Relaxed structures: Pnma LaScO3(001) on P-4m2 InGaAs2(112) [zincblende (110)]

1 cell of LaScO3(001) on 1 of InGaAs2(112), with [100] along [1-10]; the film is strained by +2.9% and +0.9% in the plane and −1.4% along its normal. The learned potential PET-MAD placed the film on the substrate, for up to three pairs of terminations. DFT then relaxed up to 6 Å on each side of the interface, with the rest of the substrate held and the rest of the film rigid, and the same atoms of each slab alone.

The interface (22 As, 11 Ga, 11 In, 14 La, 42 O and 14 Sc atoms), relaxed in r2SCAN+rVV10:
114
Lattice="5.8388 0 0 0 8.3214 0 0 0 56" pbc="T T F"
As 4.31 1.678 7.286
As 4.081 6.077 7.447
In 5.426 3.92 8.025
Ga 5.42 8.002 8.091
In 2.943 1.801 9.56
Ga 2.927 5.968 9.637
As 1.466 7.96 9.627
As 1.476 3.971 9.796
As 4.37 5.916 11.678
As 4.333 1.921 11.82
Ga 5.822 3.903 11.791
In 5.821 8.094 11.796
As 1.46 3.852 13.767
Ga 2.919 1.857 13.851
In 2.919 6.018 13.851
As 1.46 8.183 13.934
As 4.379 1.804 15.847
In 0 3.969 15.931
Ga 0 8.13 15.931
As 4.379 6.135 16.014
As 1.46 8.077 17.927
In 2.919 1.921 18.011
Ga 2.919 6.082 18.011
As 1.46 4.086 18.095
As 4.379 6.028 20.007
Ga 0 4.033 20.091
In 0 8.194 20.091
As 4.379 2.038 20.175
As 1.46 3.98 22.087
Ga 2.919 1.985 22.171
In 2.919 6.145 22.171
As 1.46 8.311 22.255
As 4.356 1.909 24.181
In 5.824 4.069 24.245
Ga 5.835 8.245 24.241
As 4.382 6.248 24.343
As 1.459 8.162 26.235
Ga 2.917 6.168 26.338
In 2.898 2.03 26.357
As 1.453 4.203 26.401
In 5.623 8.228 28.214
Ga 5.748 4.161 28.311
As 4.084 6.06 28.497
As 4.289 2.174 28.55
O 0.778 4.203 30.012
O 0.779 8.153 30.12
Sc 2.54 4.079 31.118
La 5.681 6.175 31.148
O 2.331 2.011 31.236
La 5.791 2.011 31.216
Sc 2.523 8.259 31.179
O 2.355 6.168 31.599
O 4.382 0.16 32.096
O 4.362 3.865 32.094
O 1.402 3.862 32.847
O 1.436 0.164 32.905
O 5.596 6.172 33.472
La 2.754 2.032 33.77
Sc 5.43 4.118 33.901
Sc 5.429 8.227 33.91
La 2.244 6.169 33.991
O 5.259 2.013 34.296
O 3.712 4.489 35.044
O 3.723 7.834 35.056
O 0.778 4.546 35.559
O 0.779 7.789 35.556
O 2.308 2.007 36.142
La 5.152 6.168 36.609
Sc 2.503 4.086 36.694
Sc 2.503 8.25 36.694
La 5.692 2.008 36.781
O 2.698 6.168 37.247
O 4.229 0.383 37.83
O 4.227 3.63 37.834
O 1.308 0.387 38.355
O 1.307 3.627 38.354
O 5.618 6.168 38.94
La 2.773 2.007 39.406
Sc 5.423 4.086 39.493
Sc 5.423 8.249 39.492
La 2.234 6.168 39.578
O 5.228 2.007 40.045
O 3.699 4.544 40.629
O 3.697 7.791 40.63
O 0.778 4.546 41.154
O 0.779 7.789 41.15
O 2.308 2.007 41.737
La 5.152 6.168 42.204
Sc 2.503 4.086 42.289
Sc 2.503 8.25 42.289
La 5.692 2.008 42.376
O 2.698 6.168 42.842
O 4.229 0.383 43.425
O 4.227 3.63 43.428
O 1.283 0.414 43.927
O 1.282 3.602 43.927
O 5.62 6.169 44.552
La 2.779 2.009 44.98
Sc 5.44 4.089 45.084
Sc 5.44 8.248 45.083
La 2.193 6.167 45.209
O 5.203 2.008 45.642
O 3.596 4.37 46.048
O 3.596 7.963 46.046
O 0.784 4.532 46.767
O 0.786 7.798 46.763
O 2.235 2.009 47.601
Sc 2.686 4.112 47.775
Sc 2.686 8.228 47.771
La 5.535 2.015 47.923
La 5.184 6.172 47.965
O 2.763 6.169 48.087
O 4.489 0.088 48.69
O 4.486 3.928 48.697

The strained slab of Pnma LaScO3(001) alone (14 La, 42 O and 14 Sc atoms), relaxed in r2SCAN+rVV10:
70
Lattice="5.8388 0 0 0 8.3214 0 0 0 32" pbc="T T F"
O 0.529 4.245 6.795
O 0.53 8.083 6.793
O 2.261 2.004 7.417
La 5.663 2.004 7.555
La 5.304 6.165 7.566
Sc 2.324 4.06 7.712
Sc 2.324 8.268 7.711
O 2.748 6.164 7.913
O 4.226 0.337 8.707
O 4.226 3.668 8.708
O 1.41 0.207 9.44
O 1.411 3.799 9.441
O 5.623 6.164 9.858
La 2.806 2.003 10.285
Sc 5.407 4.086 10.405
Sc 5.407 8.242 10.405
La 2.232 6.164 10.498
O 5.245 2.003 10.906
O 3.715 4.546 11.554
O 3.715 7.782 11.553
O 0.776 4.542 12.066
O 0.777 7.785 12.062
O 2.307 2.003 12.648
La 5.15 6.164 13.116
Sc 2.501 4.081 13.201
Sc 2.501 8.245 13.201
La 5.69 2.003 13.288
O 2.696 6.163 13.754
O 4.227 0.379 14.337
O 4.225 3.626 14.34
O 1.307 0.383 14.861
O 1.305 3.622 14.861
O 5.616 6.163 15.446
La 2.771 2.003 15.913
Sc 5.421 4.082 16
Sc 5.421 8.245 15.998
La 2.232 6.163 16.084
O 5.226 2.002 16.552
O 3.697 4.54 17.135
O 3.695 7.787 17.136
O 0.776 4.542 17.661
O 0.777 7.785 17.657
O 2.307 2.003 18.243
La 5.15 6.164 18.71
Sc 2.501 4.081 18.796
Sc 2.501 8.245 18.796
La 5.69 2.003 18.883
O 2.696 6.163 19.349
O 4.227 0.379 19.931
O 4.225 3.626 19.935
O 1.281 0.41 20.434
O 1.28 3.597 20.434
O 5.618 6.164 21.059
La 2.777 2.005 21.487
Sc 5.438 4.085 21.59
Sc 5.438 8.243 21.59
La 2.191 6.163 21.715
O 5.201 2.004 22.149
O 3.594 4.366 22.554
O 3.594 7.958 22.553
O 0.782 4.527 23.273
O 0.784 7.793 23.27
O 2.233 2.004 24.108
Sc 2.684 4.107 24.281
Sc 2.684 8.224 24.278
La 5.533 2.011 24.43
La 5.182 6.168 24.471
O 2.761 6.165 24.594
O 4.487 0.083 25.197
O 4.484 3.924 25.204

The interface (22 As, 11 Ga, 11 In, 14 La, 42 O and 14 Sc atoms), relaxed in r2SCAN+rVV10:
114
Lattice="5.8388 0 0 0 8.3214 0 0 0 56" pbc="T T F"
As 4.31 1.678 7.215
As 4.081 6.077 7.376
In 5.426 3.92 7.955
Ga 5.42 8.002 8.02
In 2.943 1.801 9.49
Ga 2.927 5.968 9.566
As 1.466 7.96 9.556
As 1.476 3.971 9.725
As 4.37 5.916 11.607
As 4.333 1.921 11.749
Ga 5.822 3.903 11.72
In 5.821 8.094 11.726
As 1.46 3.852 13.696
Ga 2.919 1.857 13.78
In 2.919 6.018 13.78
As 1.46 8.183 13.864
As 4.379 1.804 15.776
In 0 3.969 15.86
As 4.379 6.135 15.944
Ga 0 8.13 15.86
In 2.919 1.921 17.94
Ga 2.919 6.082 17.94
As 1.46 8.077 17.856
As 1.46 4.086 18.024
As 4.379 6.028 19.936
Ga 0 4.033 20.02
In 0 8.194 20.02
As 4.379 2.038 20.104
As 1.46 3.98 22.016
Ga 2.919 1.985 22.1
In 2.919 6.145 22.1
As 1.46 8.311 22.184
As 4.374 1.871 24.077
In 5.755 4.08 24.128
Ga 0.067 8.243 24.234
As 4.39 6.297 24.254
In 2.868 2.027 26.196
As 1.498 4.224 26.174
Ga 2.945 6.165 26.244
As 1.417 8.149 26.359
Ga 0.103 4.21 28.129
In 5.212 8.261 28.171
As 4.321 2.385 28.309
As 4.122 5.882 28.386
O 0.958 4.193 29.856
O 5.03 8.273 30.411
Sc 2.792 4.181 30.98
La 5.701 2.267 31.142
Sc 3.1 0.108 31.205
La 0.142 6.22 31.161
O 3.225 2.175 31.252
O 2.564 6.388 31.485
O 1.223 0.58 32.242
O 4.56 4.31 32.177
O 1.511 3.88 32.488
O 3.951 0.19 32.963
O 5.79 6.377 33.472
La 2.624 2.082 33.755
Sc 5.821 0.092 33.901
Sc 0.036 4.311 33.907
La 3.11 6.357 33.922
O 0.026 2.215 34.299
O 1.714 8.056 35.013
O 1.667 4.758 35.1
O 4.617 4.725 35.54
O 4.616 7.968 35.536
O 3.087 2.187 36.123
La 0.243 6.348 36.59
Sc 2.893 0.108 36.675
Sc 2.892 4.265 36.675
La 5.543 2.187 36.762
O 2.697 6.347 37.228
O 1.166 0.562 37.811
O 1.169 3.81 37.814
O 4.087 0.567 38.336
O 4.088 3.806 38.335
O 5.616 6.347 38.92
La 2.623 2.187 39.387
Sc 5.811 0.107 39.472
Sc 5.811 4.266 39.474
La 3.161 6.347 39.559
O 0.168 2.186 40.026
O 1.697 4.724 40.609
O 1.699 7.971 40.61
O 4.617 4.725 41.135
O 4.616 7.968 41.131
O 3.087 2.187 41.717
La 0.243 6.348 42.185
Sc 2.893 0.108 42.27
Sc 2.892 4.265 42.27
La 5.543 2.187 42.357
O 2.697 6.347 42.823
O 1.166 0.562 43.406
O 1.169 3.81 43.409
O 4.07 0.558 43.949
O 4.108 3.731 43.872
O 5.665 6.382 44.489
La 2.619 2.172 45.023
Sc 5.809 4.278 45.039
Sc 5.777 0.089 45.06
La 3.075 6.366 45.144
O 0.149 2.188 45.608
O 1.779 8.146 46.092
O 1.56 4.634 46.359
O 4.417 4.917 46.396
O 4.635 8.031 46.829
O 3.11 2.186 47.558
Sc 2.688 0.024 47.838
La 5.634 2.017 47.894
Sc 3.247 4.362 47.857
La 0.194 6.235 47.904
O 2.639 6.292 48.249
O 0.917 0.215 48.745
O 5.055 4.164 48.796

The strained slab of Pnma LaScO3(001) alone (14 La, 42 O and 14 Sc atoms), relaxed in r2SCAN+rVV10:
70
Lattice="5.8388 0 0 0 8.3214 0 0 0 32" pbc="T T F"
O 0.709 4.356 6.685
O 4.84 8.316 6.717
O 3.119 2.245 7.238
Sc 3.072 0.194 7.624
La 5.575 2.3 7.591
Sc 2.52 4.175 7.615
La 0.121 6.521 7.574
O 2.655 6.359 7.907
O 1.132 0.504 8.638
O 1.344 3.62 9.079
O 4.187 3.95 9.106
O 3.994 0.389 9.368
O 5.641 6.353 9.876
La 2.692 2.16 10.327
Sc 5.822 0.125 10.411
Sc 5.792 4.262 10.435
La 3.143 6.359 10.437
O 0.056 2.16 10.956
O 1.703 8.003 11.511
O 1.666 4.787 11.589
O 4.596 4.728 12.067
O 4.594 7.971 12.063
O 3.065 2.189 12.65
La 0.221 6.35 13.117
Sc 2.871 0.111 13.202
Sc 2.87 4.268 13.202
La 5.521 2.19 13.289
O 2.675 6.35 13.755
O 1.144 0.565 14.338
O 1.147 3.812 14.341
O 4.065 0.569 14.863
O 4.066 3.809 14.862
O 5.594 6.349 15.448
La 2.601 2.189 15.914
Sc 5.79 0.11 15.999
Sc 5.789 4.268 16.001
La 3.14 6.35 16.086
O 0.146 2.189 16.553
O 1.675 4.726 17.136
O 1.677 7.973 17.138
O 4.596 4.728 17.662
O 4.594 7.971 17.658
O 3.065 2.189 18.244
La 0.221 6.35 18.712
Sc 2.871 0.111 18.797
Sc 2.87 4.268 18.797
La 5.521 2.19 18.884
O 2.675 6.35 19.35
O 1.144 0.565 19.933
O 1.147 3.812 19.936
O 4.086 3.733 20.399
O 4.048 0.561 20.476
O 5.644 6.384 21.016
Sc 5.755 0.091 21.588
La 2.597 2.174 21.55
Sc 5.788 4.281 21.566
La 3.054 6.369 21.671
O 0.128 2.191 22.136
O 1.758 8.149 22.619
O 1.538 4.637 22.886
O 4.395 4.919 22.923
O 4.614 8.033 23.357
O 3.088 2.188 24.085
Sc 2.667 0.027 24.366
La 5.613 2.019 24.421
Sc 3.225 4.364 24.384
La 0.172 6.237 24.431
O 2.617 6.294 24.776
O 0.896 0.218 25.273
O 5.033 4.166 25.323
